Relaxed structures: InP/In0.5Al0.5As0.625P0.375 on In0.5Al0.5As0.625P0.375(110)

Each layer is strained to the substrate's lattice, and an alloy is one quasirandom cell.

Bulk InP, strained in its (110) plane (InP), relaxed in r2SCAN+rVV10:
{"group": "Imm2", "cell": {"a": 4.101, "b": 4.205, "c": 5.8}, "sites": [["In", "2a", 0, 0, 0.0023], ["P", "2b", 0, 0.5, 0.2477]]}

Bulk In0.5Al0.5As0.625P0.375, strained in its (110) plane (8 Al, 10 As, 8 In and 6 P atoms), relaxed in r2SCAN+rVV10:
32
Lattice="8.2024 0 0 0 11.6 0 0 0 8.1775" pbc="T T T"
P 6.017 4.361 0.896
Al 4.126 5.809 0.943
P 2.07 10.032 0.904
In 4.136 11.513 0.947
P 2.171 4.472 1
In 8.166 5.773 0.972
P 6.133 9.925 1.009
In 8.17 11.458 0.973
As 0.004 1.452 3.03
In 6.107 2.989 3.05
As 4.214 7.132 3.039
Al 6.108 8.673 3.043
As 4.103 1.335 3.147
In 2.1 2.991 3.051
As 8.096 7.252 3.142
In 2.097 8.677 3.06
As 2.059 4.581 5.126
As 6.025 10.032 5.127
Al 4.14 0.004 5.189
As 6.133 4.461 5.239
Al 4.131 5.905 5.186
Al 8.165 5.868 5.154
As 2.174 10.148 5.243
In 8.167 11.556 5.153
P 4.216 1.452 7.073
As 0.002 7.372 7.074
As 8.096 1.569 7.189
In 2.128 2.938 7.161
Al 6.074 2.939 7.176
P 4.105 7.251 7.183
Al 2.13 8.643 7.179
Al 6.078 8.636 7.18

A superlattice of the two layers (16 Al, 20 As, 48 In and 44 P atoms), relaxed in r2SCAN:
128
Lattice="8.2024 0 0 0 11.6 0 0 0 33.176" pbc="T T T"
P 6.135 10.027 0.944
P 6.122 4.277 0.977
In 4.114 5.83 1.013
In 8.181 5.776 1.027
P 2.072 10.059 0.961
In 4.12 11.571 0.986
P 2.068 4.35 1.094
In 8.19 11.517 1.053
P 4.101 1.374 3.107
P 8.201 1.372 3.139
In 2.052 2.86 3.145
In 6.149 2.861 3.1
P 4.106 7.204 3.144
P 8.196 7.195 3.135
In 2.051 8.674 3.107
In 6.151 8.677 3.113
P 2.049 4.287 5.244
P 6.153 4.283 5.21
In 4.102 5.762 5.235
In 8.201 5.768 5.232
P 2.047 10.091 5.219
P 6.154 10.096 5.224
In 4.1 11.567 5.223
In 0 11.574 5.252
P 0 1.398 7.349
P 4.101 1.392 7.327
In 2.053 2.871 7.348
In 6.149 2.872 7.325
P 4.102 7.187 7.341
P 8.201 7.193 7.331
In 2.052 8.666 7.324
In 6.15 8.669 7.331
P 2.052 4.3 9.446
P 6.151 4.296 9.43
In 8.201 5.775 9.435
P 2.052 10.091 9.429
P 6.15 10.087 9.444
In 4.103 11.568 9.431
In 8.201 11.564 9.442
In 4.103 5.778 9.459
P -0.001 1.387 11.542
P 4.102 1.39 11.536
In 2.051 2.866 11.539
In 6.152 2.868 11.53
P 0 7.204 11.532
In 2.052 8.679 11.54
P 4.101 7.201 11.57
In 6.151 8.68 11.564
P 2.053 4.293 13.636
P 6.15 4.299 13.626
In 0.001 5.769 13.623
In 4.101 11.576 13.645
In 4.1 5.773 13.676
P 2.055 10.094 13.651
P 6.148 10.093 13.685
In 0 11.578 13.654
P 8.198 1.435 15.736
In 6.137 2.903 15.745
P 0 7.21 15.708
In 2.07 8.648 15.743
P 4.108 1.398 15.751
In 2.069 2.9 15.759
P 4.103 7.135 15.839
In 6.134 8.651 15.788
P 6.046 4.424 17.789
P 2.156 4.458 17.779
Al 4.116 5.795 17.794
In 8.188 5.812 17.816
P 2.048 10.108 17.814
In 4.118 11.551 17.837
In 8.182 11.554 17.789
P 6.152 10.035 17.935
As 0.001 1.52 19.861
In 2.099 3.043 19.881
In 6.107 3.044 19.924
As 4.209 7.165 19.87
In 2.097 8.713 19.928
Al 6.109 8.712 19.903
As 4.103 1.397 20.017
As 8.099 7.293 19.983
Al 4.141 0.048 22.045
As 2.062 4.629 21.961
Al 8.167 5.913 21.998
Al 4.13 5.957 22.027
As 6.02 10.069 21.98
In 8.163 11.592 21.971
As 6.132 4.517 22.105
As 2.175 10.195 22.1
P 4.219 1.495 23.928
As 0.003 7.415 23.921
As 8.093 1.606 24.014
In 2.125 2.976 23.993
Al 6.075 2.983 24.03
P 4.102 7.298 24.024
Al 2.128 8.691 24.033
Al 6.079 8.677 24.029
P 6.018 4.402 25.927
Al 4.124 5.845 25.949
P 2.069 10.074 25.938
P 2.171 4.507 26.014
In 8.17 5.813 25.995
P 6.136 9.972 26.025
In 8.174 11.508 25.989
In 4.135 11.556 25.979
As 4.216 7.167 28.038
Al 6.11 8.707 28.043
As 0.004 1.504 28.051
In 2.101 3.041 28.08
In 6.107 3.038 28.086
In 2.097 8.707 28.087
As 4.103 1.382 28.175
As 8.095 7.284 28.173
As 6.029 10.075 30.106
Al 4.141 0.041 30.21
As 2.062 4.626 30.164
Al 8.165 5.91 30.194
Al 4.133 5.952 30.184
In 8.164 11.589 30.162
As 6.133 4.503 30.283
As 2.169 10.194 30.258
P 4.215 1.489 32.093
As 0.001 7.399 32.13
P 4.102 7.361 32.115
As 8.1 1.571 32.217
In 2.114 2.947 32.172
Al 6.091 2.952 32.203
Al 2.114 8.707 32.201
Al 6.091 8.7 32.158
